Relaxed point defects in Bi2WO6 (Pca21)

Each is one defect in a periodic cell, named by the atoms that it adds and removes. Nearby atoms may have rearranged, and its site needn't be the most stable one. Unless it was free, the lattice is the bulk crystal's, which may come from another functional.

W in place of one O atom (Bi32O95W17, charge +8), loosely relaxed in r2SCAN:
144
Lattice="0 0 -10.9997 10.9602 0 -5.4998 0 -16.569 0" pbc="T T T"
W 10.93 -4.196 -16.46
O 10.604 -2.329 -16.006
O 9.603 -8.309 -15.023
O 9.724 -16.345 -14.92
O 9.838 -4.241 -14.455
O 10.317 -13.818 -14.44
Bi 7.706 -15.085 -13.811
Bi 8.285 -9.555 -13.769
Bi 10.854 -2.298 -13.825
W 10.842 -15.589 -13.679
W 5.487 -12.374 -13.654
O 10.483 -10.841 -13.63
W 8.15 -4.121 -13.593
O 7.879 -5.897 -13.43
O 5.713 -14.306 -13.338
O 5.124 -10.624 -13.306
O 8.723 -2.278 -13.157
O 6.794 -8.293 -12.294
O 9.526 -8.33 -12.294
O 4.067 -8.235 -12.285
O 4.278 -0.087 -12.281
O 10.155 -16.381 -12.208
O 3.892 -12.736 -12.24
O 6.695 -3.78 -12.225
O 7.028 -0.013 -12.234
O 9.519 -12.799 -12.135
O 6.774 -12.254 -12.005
O 4.042 -4.521 -11.915
O 9.366 -4.458 -11.783
Bi 2.923 -1.365 -11.163
Bi 5.64 -15.37 -11.033
Bi 5.362 -9.51 -11.041
Bi 10.838 -9.502 -10.954
Bi 8.114 -7.055 -11.031
Bi 2.626 -7.026 -11.041
Bi 8.355 -1.289 -10.985
W 2.714 -12.476 -10.922
W 8.218 -12.45 -10.927
W 5.469 -4.158 -10.908
W 10.863 -4.184 -10.838
O 3.035 -10.706 -10.563
O 8.559 -10.67 -10.573
O 2.418 -14.309 -10.46
O 0.335 -5.923 -10.516
O 5.971 -5.878 -10.502
O 5.035 -2.364 -10.491
O 7.901 -14.241 -10.434
O 10.558 -2.355 -10.426
O 4.132 -8.259 -9.564
O 6.878 -8.283 -9.554
O 4.117 -16.532 -9.547
O 9.529 -16.528 -9.497
O 4.262 -12.794 -9.493
O 1.387 -8.277 -9.528
O 9.606 -8.269 -9.526
O 7.082 -3.697 -9.465
O 6.806 -0.125 -9.529
O 9.814 -12.653 -9.446
O 1.546 -3.794 -9.439
O 6.937 -12.16 -9.212
O 4.231 -4.487 -9.171
O 9.731 -4.432 -9.057
O 1.608 -12.29 -9.016
O 1.374 -16.451 -8.697
Bi 3.194 -14.975 -8.378
Bi 10.861 -1.324 -8.356
Bi 7.981 -15.318 -8.291
Bi 2.844 -9.52 -8.301
Bi 8.267 -9.521 -8.284
Bi 0.066 -7.043 -8.268
Bi 5.581 -6.996 -8.304
Bi 5.328 -1.357 -8.338
W 5.483 -12.387 -8.218
W 2.787 -4.209 -8.15
W 8.216 -4.118 -8.132
W 0.246 -12.435 -7.881
O 5.023 -10.644 -7.901
O 5.676 -14.255 -7.763
O 2.305 -5.948 -7.777
O 7.749 -5.866 -7.798
O 10.481 -10.609 -7.719
O 8.644 -2.305 -7.658
O 3.103 -2.439 -7.635
O 0.892 -14.334 -7.151
O 4.006 -16.566 -6.762
O 9.622 -16.49 -6.813
O 1.273 -8.311 -6.769
O 6.783 -8.277 -6.81
O 9.513 -8.293 -6.766
O 4.032 -8.241 -6.8
O 1.014 -3.862 -6.762
O 6.803 -0.093 -6.78
O 9.426 -12.917 -6.699
O 3.843 -12.704 -6.695
O 6.63 -3.752 -6.689
O 6.715 -12.051 -6.52
O 3.991 -4.542 -6.407
O 1.207 -11.951 -6.302
O 9.398 -4.457 -6.334
Bi 8.374 -1.265 -5.655
Bi 5.512 -15.386 -5.567
Bi 2.581 -7.013 -5.566
W 8.116 -12.496 -5.513
Bi 5.332 -9.487 -5.546
Bi 10.86 -9.517 -5.478
Bi 8.109 -7.031 -5.547
Bi 2.969 -1.43 -5.485
W 5.444 -4.188 -5.414
W 2.787 -12.353 -5.305
O 7.815 -14.239 -4.982
O 3.143 -10.572 -5.022
O 0.374 -5.929 -4.981
O 5.94 -5.906 -5.04
O 4.937 -2.36 -4.989
O 8.809 -10.948 -4.896
Bi 0.081 -14.937 -4.812
O 2.297 -14.092 -4.798
O 1.348 -16.53 -4.055
O 6.878 -8.328 -4.058
O 4.269 -12.654 -3.967
O 1.362 -8.325 -4.022
O 4.144 -8.237 -4.041
O 1.641 -3.805 -4.02
O 7.067 -3.72 -3.955
O 4.076 -0.095 -4.014
O 6.77 -0.01 -4.018
O 6.927 -12.209 -3.708
O 1.481 -11.943 -3.573
O 4.285 -4.483 -3.631
Bi 2.816 -15.357 -2.764
Bi 2.837 -9.507 -2.783
Bi 0.098 -7.02 -2.759
Bi 5.57 -7.036 -2.813
Bi 5.43 -1.378 -2.821
W 2.777 -4.194 -2.688
W 0.013 -12.291 -2.617
O 0.368 -14.297 -2.532
O 2.324 -5.939 -2.336
O 3.157 -2.389 -2.168
O 1.503 -16.565 -1.285
O 1.317 -8.293 -1.272
O 1.141 -3.876 -1.263
O 1.148 -12.343 -0.865
Bi 0.134 -15.079 -0.495

W in place of one O atom (Bi32O95W17, charge -2), loosely relaxed in r2SCAN:
144
Lattice="0 0 -10.9997 10.9602 0 -5.4998 0 -16.569 0" pbc="T T T"
W 10.939 -4.211 -16.348
O 10.597 -2.246 -16.039
O 9.645 -8.329 -15.037
O 9.583 -12.921 -14.935
O 9.642 -16.18 -14.753
O 9.684 -4.252 -14.685
Bi 7.799 -15.046 -13.915
Bi 8.472 -9.778 -13.854
Bi 10.931 -2.134 -13.929
Bi 5.646 -7.081 -13.83
W 5.438 -12.356 -13.565
W 8.17 -4.114 -13.499
W 10.955 -15.588 -13.448
O 7.901 -5.917 -13.416
O 5.592 -14.269 -13.34
O 10.515 -10.719 -13.319
O 5.23 -10.526 -13.253
O 8.78 -2.238 -13.245
O 6.934 -16.519 -12.318
O 9.528 -8.366 -12.304
O 4.025 -8.298 -12.284
O 4.242 -0.094 -12.262
O 6.777 -8.291 -12.239
O 6.759 -3.805 -12.156
O 9.624 -15.972 -12.066
O 9.484 -12.923 -12.119
O 3.992 -12.547 -12.134
O 6.841 -12.275 -12.045
O 4.114 -4.49 -12.025
O 9.522 -4.398 -11.947
Bi 10.82 -9.85 -11.331
Bi 5.605 -15.305 -11.061
Bi 5.373 -9.573 -11.084
Bi 2.623 -7.048 -11.064
Bi 2.934 -1.37 -11.092
Bi 8.475 -1.026 -11.103
Bi 8.166 -7.122 -11.017
W 8.219 -12.499 -10.841
W 2.702 -12.39 -10.767
W 5.468 -4.144 -10.808
W 10.918 -4.099 -10.767
O 2.603 -14.383 -10.723
O 8.635 -10.665 -10.602
O 0.355 -5.969 -10.516
O 5.916 -5.921 -10.475
O 5.055 -2.323 -10.522
O 10.629 -2.269 -10.472
O 7.779 -14.276 -10.376
O 3.07 -10.596 -10.449
O 4.116 -16.514 -9.565
O 1.414 -8.289 -9.527
O 4.164 -8.258 -9.532
O 6.922 -8.306 -9.523
O 9.619 -8.281 -9.538
O 6.832 -0.048 -9.532
O 9.607 -16.46 -9.399
O 9.685 -12.731 -9.365
O 6.936 -3.76 -9.376
O 4.195 -12.778 -9.347
O 1.407 -12.549 -9.311
O 6.859 -12.104 -9.289
O 4.088 -4.422 -9.281
O 1.393 -3.753 -9.326
O 1.284 -16.311 -9.249
O 9.595 -4.347 -9.215
Bi 2.981 -14.878 -8.557
Bi 8.009 -15.231 -8.269
Bi 2.87 -9.56 -8.292
Bi 8.384 -9.595 -8.332
Bi 0.099 -7.06 -8.273
Bi 5.609 -7.012 -8.325
Bi 5.341 -1.262 -8.312
Bi 10.874 -1.236 -8.213
W 8.169 -4.102 -8.059
W 0.004 -13.092 -8.002
W 5.571 -12.38 -8.021
W 2.8 -4.164 -7.991
O 5.793 -14.301 -7.819
O 5.019 -10.608 -7.82
O 10.562 -10.586 -7.756
O 2.265 -5.946 -7.787
O 7.807 -5.903 -7.78
O 3.033 -2.311 -7.737
O 8.594 -2.271 -7.641
O 4.111 -16.523 -6.828
O 1.284 -8.318 -6.79
O 6.777 -8.317 -6.792
O 9.519 -8.313 -6.764
O 4.043 -8.25 -6.779
O 6.842 -0.057 -6.797
O 9.68 -16.486 -6.673
O 1.317 -16.118 -6.577
O 4.032 -12.767 -6.607
O 9.521 -12.763 -6.637
O 6.838 -12.148 -6.574
O 1.218 -3.829 -6.619
O 6.72 -3.79 -6.637
O 1.317 -12.594 -6.533
O 4.096 -4.463 -6.536
O 9.527 -4.43 -6.455
Bi 5.546 -15.242 -5.625
Bi 5.355 -9.552 -5.574
Bi 2.565 -7.036 -5.557
Bi 8.347 -1.239 -5.627
Bi 2.803 -1.132 -5.594
Bi 10.846 -9.585 -5.544
Bi 8.096 -7.084 -5.532
W 8.302 -12.501 -5.259
W 2.739 -12.418 -5.337
O 2.936 -10.574 -5.255
W 5.492 -4.119 -5.297
O 7.666 -14.313 -5.174
O 8.581 -10.639 -5.057
O 0.365 -5.931 -4.97
O 5.906 -5.912 -4.997
O 4.973 -2.315 -5.023
Bi 0.243 -14.943 -4.911
O 2.469 -14.228 -4.723
O 6.746 -16.565 -4.067
O 6.893 -8.349 -4.074
O 1.472 -8.265 -3.989
O 4.172 -8.298 -4.041
O 4.033 -0.011 -3.997
O 1.367 -16.531 -3.862
O 4.176 -12.453 -3.9
O 1.482 -3.83 -3.851
O 6.952 -3.731 -3.869
O 6.875 -12.233 -3.753
O 1.335 -12.065 -3.805
O 4.124 -4.449 -3.766
Bi 0.098 -7.032 -2.865
Bi 5.386 -1.318 -2.886
Bi 2.82 -9.539 -2.823
Bi 2.824 -15.277 -2.648
W 0.007 -12.378 -2.562
W 2.767 -4.18 -2.58
O 0.453 -14.258 -2.36
O 2.325 -5.96 -2.259
O 3.122 -2.356 -2.156
O 1.323 -8.348 -1.281
O 1.465 -0.044 -1.191
O 1.237 -3.875 -1.108
O 1.323 -12.166 -1.002
Bi 0.256 -15.12 -0.176

W in place of one O atom (Bi32O95W17, charge -4), loosely relaxed in r2SCAN:
144
Lattice="0 0 -10.9997 10.9602 0 -5.4998 0 -16.569 0" pbc="T T T"
W 10.935 -4.253 -16.357
O 10.501 -2.354 -16.012
O 9.616 -12.911 -14.95
O 9.656 -8.309 -15.04
O 9.637 -16.115 -14.839
O 9.607 -4.465 -14.75
Bi 7.961 -15.06 -13.857
Bi 8.484 -9.771 -13.855
Bi 5.644 -7.067 -13.819
W 5.451 -12.388 -13.56
W 8.24 -4.121 -13.528
O 5.607 -14.25 -13.263
O 10.503 -10.651 -13.322
O 5.186 -10.539 -13.275
O 7.818 -5.914 -13.284
O 8.816 -2.289 -13.276
O 6.916 -16.512 -12.296
O 4.031 -8.309 -12.289
O 9.526 -8.326 -12.296
O 9.597 -15.975 -12.174
O 6.754 -8.282 -12.227
O 4.209 -0.048 -12.244
O 9.484 -12.909 -12.144
O 3.98 -12.547 -12.139
O 6.794 -3.752 -12.118
O 6.841 -12.23 -12.028
O 4.151 -4.463 -12.035
O 9.561 -4.434 -11.974
Bi 10.814 -9.813 -11.321
Bi 8.511 -1.057 -11.191
Bi 5.36 -9.597 -11.098
Bi 2.629 -7.055 -11.077
Bi 2.875 -1.31 -11.065
Bi 5.565 -15.293 -11.043
Bi 8.14 -7.082 -11.044
W 8.238 -12.482 -10.838
W 2.699 -12.407 -10.77
W 5.498 -4.101 -10.827
W 10.932 -4.133 -10.761
O 2.606 -14.343 -10.618
O 8.647 -10.642 -10.624
O 3.053 -10.578 -10.471
O 0.4 -6.008 -10.53
O 5.917 -5.891 -10.465
O 5.05 -2.297 -10.509
O 10.622 -2.294 -10.458
O 7.778 -14.26 -10.383
O 3.985 -16.537 -9.538
O 1.437 -8.299 -9.513
O 4.18 -8.278 -9.537
O 6.928 -8.309 -9.522
O 9.644 -8.288 -9.528
O 1.09 -0.091 -9.544
O 6.757 -0.037 -9.501
O 9.578 -16.506 -9.426
O 9.705 -12.709 -9.401
O 4.27 -12.637 -9.365
O 6.924 -3.738 -9.355
O 1.436 -12.469 -9.263
O 6.913 -12.066 -9.268
O 4.088 -4.378 -9.276
O 1.346 -3.757 -9.323
O 9.573 -4.366 -9.233
Bi 0.224 -2.006 -8.493
Bi 2.912 -14.872 -8.389
Bi 7.993 -15.256 -8.273
Bi 2.879 -9.584 -8.323
Bi 8.395 -9.597 -8.338
Bi 0.119 -7.056 -8.279
Bi 5.624 -7.023 -8.332
Bi 5.262 -1.241 -8.319
Bi 10.846 -1.28 -8.249
W 8.164 -4.117 -8.051
W 0.128 -15.542 -8.038
W 0.023 -13.062 -8.027
W 5.576 -12.348 -8.046
W 2.833 -4.167 -7.959
O 5.894 -14.209 -7.756
O 5.081 -10.544 -7.77
O 2.276 -5.933 -7.849
O 7.787 -5.922 -7.799
O 2.855 -2.263 -7.81
O 10.575 -10.593 -7.747
O 8.617 -2.294 -7.621
O 4.049 -16.489 -6.787
O 1.3 -8.311 -6.782
O 4.043 -8.257 -6.772
O 6.788 -8.319 -6.786
O 9.519 -8.317 -6.759
O 6.815 -0.056 -6.778
O 9.651 -16.536 -6.695
O 9.496 -12.751 -6.664
O 4.029 -12.707 -6.625
O 1.25 -3.876 -6.581
O 6.757 -3.805 -6.615
O 1.138 -16.411 -6.474
O 1.318 -12.488 -6.539
O 6.86 -12.052 -6.525
O 9.553 -4.494 -6.505
O 4.101 -4.366 -6.549
Bi 5.568 -15.247 -5.57
Bi 5.362 -9.586 -5.601
Bi 10.847 -9.605 -5.551
Bi 8.318 -1.26 -5.605
Bi 2.597 -7.076 -5.52
Bi 8.094 -7.084 -5.522
Bi 2.744 -1.114 -5.527
W 8.284 -12.488 -5.285
W 2.74 -12.415 -5.328
W 5.52 -4.09 -5.255
O 7.687 -14.289 -5.18
O 2.995 -10.563 -5.178
Bi 0.172 -15.024 -5.026
O 8.639 -10.625 -5.019
O 5.882 -5.907 -5.012
O 5.067 -2.288 -4.988
O 0.36 -5.954 -4.949
O 2.432 -14.247 -4.832
O 6.907 -8.318 -4.057
O 4.04 -16.546 -3.977
O 6.773 -16.541 -4.035
O 1.484 -8.275 -3.987
O 4.158 -8.286 -4.045
O 1.376 -16.549 -3.865
O 4.189 -12.538 -3.904
O 1.367 -12.068 -3.793
O 4.118 -4.429 -3.782
O 1.459 -3.845 -3.837
O 6.964 -3.76 -3.85
O 6.89 -12.223 -3.743
Bi 2.851 -9.58 -2.842
Bi 0.104 -7.049 -2.846
Bi 5.395 -1.262 -2.843
Bi 2.748 -15.256 -2.666
W 0.017 -12.404 -2.568
W 2.769 -4.161 -2.576
O 0.431 -14.254 -2.393
O 2.359 -5.96 -2.247
O 3.124 -2.35 -2.194
O 1.32 -8.345 -1.276
O 1.476 -0.025 -1.253
O 1.255 -3.885 -1.095
O 1.311 -12.188 -0.99
Bi 0.171 -15.226 -0.118

W in place of one O atom (Bi32O95W17, charge +3, atomic moments summing to 0.9 μB), loosely relaxed in r2SCAN:
144
Lattice="0 0 -10.9997 10.9602 0 -5.4998 0 -16.569 0" pbc="T T T"
W 10.928 -4.217 -16.377
O 10.603 -2.352 -15.884
O 9.595 -8.267 -15.011
O 9.686 -16.159 -14.874
O 9.682 -12.824 -14.854
O 9.655 -4.39 -14.603
Bi 7.789 -15.005 -13.865
Bi 8.247 -9.535 -13.802
Bi 10.843 -2.403 -13.709
W 5.475 -12.309 -13.623
W 10.93 -12.306 -13.565
O 10.77 -10.555 -13.593
W 8.111 -4.17 -13.536
O 5.677 -14.24 -13.37
O 5.221 -10.499 -13.312
O 7.795 -5.955 -13.299
O 8.688 -2.32 -13.2
O 6.949 -16.544 -12.295
O 4.018 -8.296 -12.264
O 6.774 -8.309 -12.264
O 9.519 -8.323 -12.27
O 4.262 -0.072 -12.262
O 9.718 -16.37 -12.19
O 9.535 -12.659 -12.2
O 4.001 -12.533 -12.205
O 6.699 -3.799 -12.16
O 6.844 -12.203 -12.085
O 4.068 -4.515 -11.953
O 9.506 -4.454 -11.895
Bi 5.641 -15.287 -11.077
Bi 5.357 -9.572 -11.051
Bi 2.918 -1.326 -11.099
Bi 8.089 -7.051 -11.024
Bi 2.607 -7.041 -11.024
Bi 8.391 -1.165 -11.042
W 2.759 -12.453 -10.865
Bi 10.844 -9.502 -10.926
W 8.209 -12.421 -10.847
W 5.458 -4.157 -10.827
W 10.914 -4.168 -10.762
O 2.632 -14.349 -10.673
O 7.904 -14.254 -10.523
O 8.56 -10.619 -10.516
O 0.338 -5.979 -10.535
O 5.948 -5.926 -10.491
O 5.033 -2.351 -10.469
O 10.596 -2.32 -10.475
O 3.006 -10.663 -10.43
O 4.162 -16.505 -9.547
O 9.593 -16.486 -9.461
O 1.388 -8.294 -9.499
O 4.146 -8.285 -9.535
O 6.896 -8.315 -9.522
O 9.63 -8.278 -9.503
O 6.845 -0.039 -9.544
O 4.212 -12.777 -9.404
O 9.702 -12.696 -9.408
O 6.971 -3.747 -9.379
O 1.364 -16.266 -9.303
O 1.369 -12.517 -9.264
O 6.854 -12.186 -9.319
O 1.475 -3.898 -9.339
O 4.154 -4.507 -9.227
O 9.625 -4.382 -9.144
Bi 3.135 -14.951 -8.466
Bi 8.043 -15.228 -8.325
Bi 2.84 -9.557 -8.29
Bi 8.304 -9.578 -8.286
Bi 0.074 -7.049 -8.254
Bi 5.58 -7.02 -8.31
Bi 5.398 -1.29 -8.327
Bi 10.888 -1.271 -8.307
W 5.507 -12.407 -8.079
W 2.798 -4.224 -8.053
W 8.177 -4.103 -8.07
W 0.019 -16.081 -8.04
O 5.742 -14.329 -7.829
O 5.073 -10.622 -7.818
O 10.557 -10.576 -7.785
O 7.775 -5.895 -7.756
O 2.337 -6.006 -7.734
O 3.108 -2.405 -7.687
O 8.594 -2.289 -7.627
O 4.155 -16.531 -6.819
O 6.759 -8.312 -6.769
O 9.503 -8.277 -6.76
O 4.031 -8.24 -6.781
O 6.906 -0.026 -6.79
O 9.701 -16.477 -6.744
O 1.349 -15.942 -6.716
O 3.999 -12.763 -6.666
O 9.53 -12.787 -6.657
O 1.258 -8.284 -6.722
O 1.254 -12.536 -6.594
O 6.869 -12.192 -6.591
O 1.209 -3.923 -6.6
O 6.674 -3.788 -6.626
O 4.067 -4.537 -6.469
O 9.469 -4.442 -6.398
Bi 5.607 -15.254 -5.614
Bi 5.295 -9.556 -5.578
Bi 2.59 -7.001 -5.563
Bi 8.072 -7.023 -5.562
Bi 2.96 -1.238 -5.558
Bi 8.389 -1.196 -5.622
Bi 10.799 -9.54 -5.499
W 8.248 -12.448 -5.355
W 2.749 -12.41 -5.345
O 2.925 -10.581 -5.292
W 5.453 -4.16 -5.335
O 7.776 -14.272 -5.054
O 8.62 -10.658 -5.04
O 5.886 -5.933 -4.977
O 4.925 -2.343 -5.01
Bi 0.246 -14.961 -4.886
O 0.366 -5.953 -4.904
O 2.425 -14.209 -4.773
O 6.793 -16.542 -4.034
O 4.194 -12.465 -3.957
O 1.369 -8.326 -3.988
O 4.114 -8.291 -4.03
O 6.862 -8.323 -4.022
O 4.085 -0.019 -4.005
O 1.378 -16.542 -3.927
O 1.508 -3.809 -3.856
O 6.95 -3.771 -3.878
O 6.876 -12.176 -3.817
O 1.34 -12.05 -3.824
O 4.152 -4.474 -3.702
Bi 2.818 -9.538 -2.764
Bi 5.541 -7.045 -2.813
Bi 5.442 -1.294 -2.83
Bi 2.841 -15.295 -2.7
Bi 0.108 -7.007 -2.748
W 0.001 -12.337 -2.601
W 2.759 -4.172 -2.587
O 0.401 -14.302 -2.486
O 2.303 -5.95 -2.249
O 3.141 -2.374 -2.124
O 1.324 -8.335 -1.266
O 1.495 -0.012 -1.247
O 1.185 -3.85 -1.137
O 1.32 -12.263 -1.038
Bi 0.218 -15.078 -0.354

W in place of one O atom (Bi32O95W17, charge +5, atomic moments summing to 0.9 μB), loosely relaxed in r2SCAN:
144
Lattice="0 0 -10.9997 10.9602 0 -5.4998 0 -16.569 0" pbc="T T T"
O 10.637 -2.429 -15.763
O 9.545 -16.382 -14.963
O 9.622 -8.284 -14.983
O 9.723 -12.947 -14.849
O 9.542 -4.525 -14.705
Bi 7.696 -14.987 -13.893
Bi 8.294 -9.562 -13.762
W 10.769 -16.006 -13.735
W 5.461 -12.333 -13.659
Bi 5.569 -7.057 -13.745
W 10.953 -12.406 -13.595
O 10.629 -10.654 -13.591
W 8.177 -4.182 -13.571
Bi 10.958 -2.261 -13.592
O 5.214 -10.538 -13.378
O 5.674 -14.283 -13.349
O 7.742 -5.92 -13.199
O 8.786 -2.363 -13.205
O 6.988 -16.542 -12.301
O 9.548 -8.312 -12.263
O 4.261 -0.045 -12.291
O 9.519 -12.674 -12.159
O 4 -12.557 -12.202
O 4.061 -8.293 -12.24
O 6.8 -8.311 -12.229
O 9.86 -16.332 -12.113
O 6.816 -12.228 -12.061
O 4.204 -4.536 -12.013
O 9.637 -4.535 -11.98
O 6.868 -3.711 -11.991
Bi 2.907 -1.316 -11.175
Bi 5.621 -15.312 -11.089
Bi 8.395 -1.172 -11.061
Bi 5.389 -9.539 -10.994
Bi 2.617 -7.069 -11.009
Bi 8.115 -7.041 -10.999
W 2.759 -12.428 -10.887
W 8.197 -12.415 -10.888
Bi 10.84 -9.533 -10.931
W 0.011 -4.229 -10.868
W 5.515 -4.147 -10.857
O 2.594 -14.329 -10.641
O 7.945 -14.241 -10.47
O 3.023 -10.662 -10.451
O 8.526 -10.624 -10.525
O 0.341 -6.007 -10.548
O 6.013 -5.89 -10.473
O 4.968 -2.363 -10.486
O 10.607 -2.369 -10.539
O 4.131 -16.483 -9.579
O 6.813 -0.075 -9.562
O 9.539 -16.484 -9.467
O 1.406 -8.329 -9.475
O 4.164 -8.298 -9.503
O 6.885 -8.31 -9.505
O 9.634 -8.308 -9.472
O 4.208 -12.774 -9.393
O 9.743 -12.646 -9.411
O 6.857 -12.19 -9.298
O 1.476 -4.024 -9.262
O 1.365 -16.307 -9.19
O 1.415 -12.436 -9.238
O 4.189 -4.541 -9.24
O 9.572 -4.401 -9.218
O 6.888 -3.691 -9.25
Bi 3.062 -14.923 -8.534
Bi 5.312 -1.317 -8.377
Bi 10.884 -1.28 -8.408
Bi 7.963 -15.267 -8.304
Bi 5.58 -7.023 -8.264
Bi 2.857 -9.563 -8.244
Bi 8.283 -9.561 -8.25
Bi 0.102 -7.078 -8.233
W 5.514 -12.402 -8.106
W 2.834 -4.297 -8.091
W 8.206 -4.1 -8.093
O 5.734 -14.311 -7.793
O 5.101 -10.632 -7.81
O 10.526 -10.582 -7.731
O 2.441 -6.07 -7.718
O 7.776 -5.858 -7.724
O 3.105 -2.468 -7.69
O 8.663 -2.281 -7.682
O 0.526 -14.422 -7.471
O 9.669 -16.505 -6.773
O 6.79 -8.287 -6.752
O 6.824 -0.087 -6.797
O 3.998 -0.001 -6.809
O 3.97 -12.726 -6.663
O 1.291 -8.33 -6.709
O 4.06 -8.264 -6.744
O 9.512 -8.306 -6.722
O 9.542 -12.845 -6.646
O 6.883 -12.172 -6.573
O 1.296 -12.108 -6.52
O 4.22 -4.553 -6.518
O 9.594 -4.407 -6.485
O 1.401 -4.028 -6.455
O 6.851 -3.734 -6.454
Bi 8.346 -1.258 -5.679
Bi 5.516 -15.323 -5.634
Bi 5.346 -9.542 -5.511
Bi 2.612 -7.048 -5.515
Bi 8.12 -7.037 -5.513
Bi 2.997 -1.413 -5.53
W 8.245 -12.489 -5.39
W 2.725 -12.354 -5.389
Bi 10.835 -9.551 -5.448
W 0.011 -4.223 -5.305
W 5.511 -4.182 -5.335
O 7.736 -14.29 -5.084
O 3.104 -10.56 -5.102
O 8.651 -10.737 -4.977
O 4.94 -2.36 -5.004
Bi 0.001 -14.895 -4.921
O 2.279 -14.14 -4.91
O 0.366 -5.988 -4.853
O 5.951 -5.916 -4.938
O 1.298 -16.493 -4.146
O 6.734 -16.545 -4.045
O 1.379 -8.369 -3.973
O 4.15 -8.275 -4.008
O 6.9 -8.314 -3.992
O 4.034 -0.096 -4.024
O 4.196 -12.608 -3.932
O 6.896 -12.24 -3.778
O 1.391 -11.968 -3.745
O 4.106 -4.493 -3.746
O 1.431 -3.81 -3.742
O 6.872 -3.733 -3.73
Bi 2.767 -15.296 -2.874
Bi 2.862 -9.569 -2.776
Bi 5.44 -1.303 -2.812
Bi 0.109 -7.065 -2.711
W 0.018 -12.294 -2.614
W 2.759 -4.193 -2.592
O 0.37 -14.292 -2.547
O 2.328 -5.953 -2.217
O 3.193 -2.391 -2.15
O 1.485 -16.559 -1.375
O 1.336 -8.361 -1.232
O 1.294 -12.279 -1.006
O 1.348 -3.836 -0.996
Bi 0.175 -15.076 -0.492

W in place of one O atom (Bi32O95W17, charge +7, atomic moments summing to 0.9 μB), loosely relaxed in r2SCAN:
144
Lattice="0 0 -10.9997 10.9602 0 -5.4998 0 -16.569 0" pbc="T T T"
W 10.927 -4.201 -16.452
O 10.603 -2.333 -16.003
O 9.604 -8.317 -15.019
O 9.707 -16.374 -14.911
O 9.835 -4.242 -14.451
O 10.29 -13.847 -14.424
Bi 7.692 -15.059 -13.832
Bi 8.293 -9.582 -13.775
Bi 10.849 -2.288 -13.827
W 10.826 -15.586 -13.682
W 5.498 -12.364 -13.603
O 10.501 -10.794 -13.6
W 8.148 -4.121 -13.587
O 7.879 -5.898 -13.428
O 5.69 -14.319 -13.338
O 5.161 -10.592 -13.324
O 8.721 -2.279 -13.158
O 6.795 -8.3 -12.283
O 9.525 -8.343 -12.286
O 4.065 -8.244 -12.281
O 4.273 -0.082 -12.279
O 10.134 -16.369 -12.199
O 3.927 -12.685 -12.24
O 6.695 -3.783 -12.219
O 7.019 -0.003 -12.247
O 9.552 -12.77 -12.118
O 6.818 -12.26 -12.043
O 4.044 -4.529 -11.909
O 9.366 -4.46 -11.78
Bi 2.914 -1.345 -11.156
Bi 5.638 -15.352 -11.043
Bi 5.36 -9.521 -11.036
Bi 10.844 -9.521 -10.956
Bi 8.119 -7.07 -11.024
Bi 2.623 -7.039 -11.038
Bi 8.368 -1.247 -10.993
W 2.73 -12.469 -10.897
W 8.228 -12.456 -10.884
W 5.468 -4.159 -10.9
W 10.862 -4.182 -10.833
O 2.436 -14.322 -10.501
O 7.913 -14.27 -10.464
O 3.032 -10.688 -10.546
O 8.549 -10.666 -10.537
O 0.333 -5.929 -10.506
O 5.973 -5.879 -10.492
O 5.027 -2.369 -10.486
O 10.561 -2.356 -10.421
O 4.133 -8.265 -9.559
O 4.113 -16.526 -9.548
O 9.534 -16.51 -9.49
O 4.226 -12.796 -9.488
O 1.386 -8.29 -9.522
O 6.88 -8.292 -9.547
O 9.608 -8.282 -9.523
O 7.077 -3.696 -9.456
O 6.808 -0.12 -9.535
O 9.782 -12.677 -9.42
O 1.543 -3.796 -9.431
O 6.889 -12.209 -9.263
O 4.226 -4.492 -9.165
O 1.522 -12.307 -9.11
O 9.727 -4.433 -9.053
O 1.359 -16.446 -8.718
Bi 3.179 -14.954 -8.392
Bi 10.865 -1.298 -8.351
Bi 7.972 -15.295 -8.299
Bi 2.848 -9.541 -8.303
Bi 8.27 -9.544 -8.286
Bi 0.065 -7.056 -8.261
Bi 5.581 -7.004 -8.297
Bi 5.326 -1.339 -8.339
W 5.455 -12.394 -8.186
W 2.783 -4.21 -8.142
W 8.214 -4.114 -8.126
W 0.231 -12.416 -7.857
O 5.045 -10.625 -7.924
O 5.665 -14.292 -7.789
O 2.299 -5.95 -7.768
O 7.745 -5.865 -7.791
O 10.494 -10.591 -7.749
O 3.102 -2.442 -7.63
O 8.64 -2.309 -7.647
O 0.899 -14.347 -7.161
O 4 -16.558 -6.764
O 9.619 -16.477 -6.808
O 1.271 -8.318 -6.761
O 6.778 -8.28 -6.802
O 9.511 -8.3 -6.761
O 4.03 -8.246 -6.796
O 1.014 -3.861 -6.755
O 6.802 -0.086 -6.787
O 9.451 -12.894 -6.664
O 3.906 -12.687 -6.704
O 6.627 -3.756 -6.681
O 6.745 -12.076 -6.561
O 1.289 -11.956 -6.379
O 3.988 -4.547 -6.401
O 9.398 -4.464 -6.328
Bi 5.509 -15.364 -5.589
Bi 2.579 -7.021 -5.563
Bi 8.369 -1.242 -5.646
W 8.105 -12.493 -5.485
Bi 5.326 -9.497 -5.543
Bi 10.852 -9.532 -5.476
Bi 8.104 -7.041 -5.545
Bi 2.968 -1.415 -5.48
W 5.44 -4.187 -5.405
W 2.843 -12.354 -5.267
O 7.828 -14.268 -5.02
O 3.123 -10.543 -5.022
O 0.374 -5.929 -4.975
O 5.938 -5.906 -5.03
O 4.931 -2.36 -4.986
O 8.785 -10.91 -4.904
Bi 0.093 -14.906 -4.821
O 2.316 -14.109 -4.818
O 1.346 -16.524 -4.056
O 6.88 -8.338 -4.053
O 4.286 -12.627 -3.969
O 1.364 -8.333 -4.018
O 4.147 -8.24 -4.035
O 1.64 -3.807 -4.011
O 4.07 -0.089 -4.01
O 6.76 -0.004 -4.028
O 7.063 -3.72 -3.948
O 6.928 -12.25 -3.746
O 1.447 -11.966 -3.64
O 4.284 -4.481 -3.622
Bi 2.81 -15.338 -2.77
Bi 2.842 -9.523 -2.79
Bi 0.098 -7.034 -2.756
Bi 5.577 -7.048 -2.804
Bi 5.432 -1.357 -2.817
W 2.776 -4.194 -2.679
W 0.021 -12.289 -2.6
O 0.371 -14.306 -2.537
O 2.322 -5.942 -2.33
O 3.151 -2.393 -2.155
O 1.496 -16.56 -1.287
O 1.314 -8.303 -1.267
O 1.14 -3.885 -1.253
O 1.19 -12.334 -0.932
Bi 0.132 -15.057 -0.492
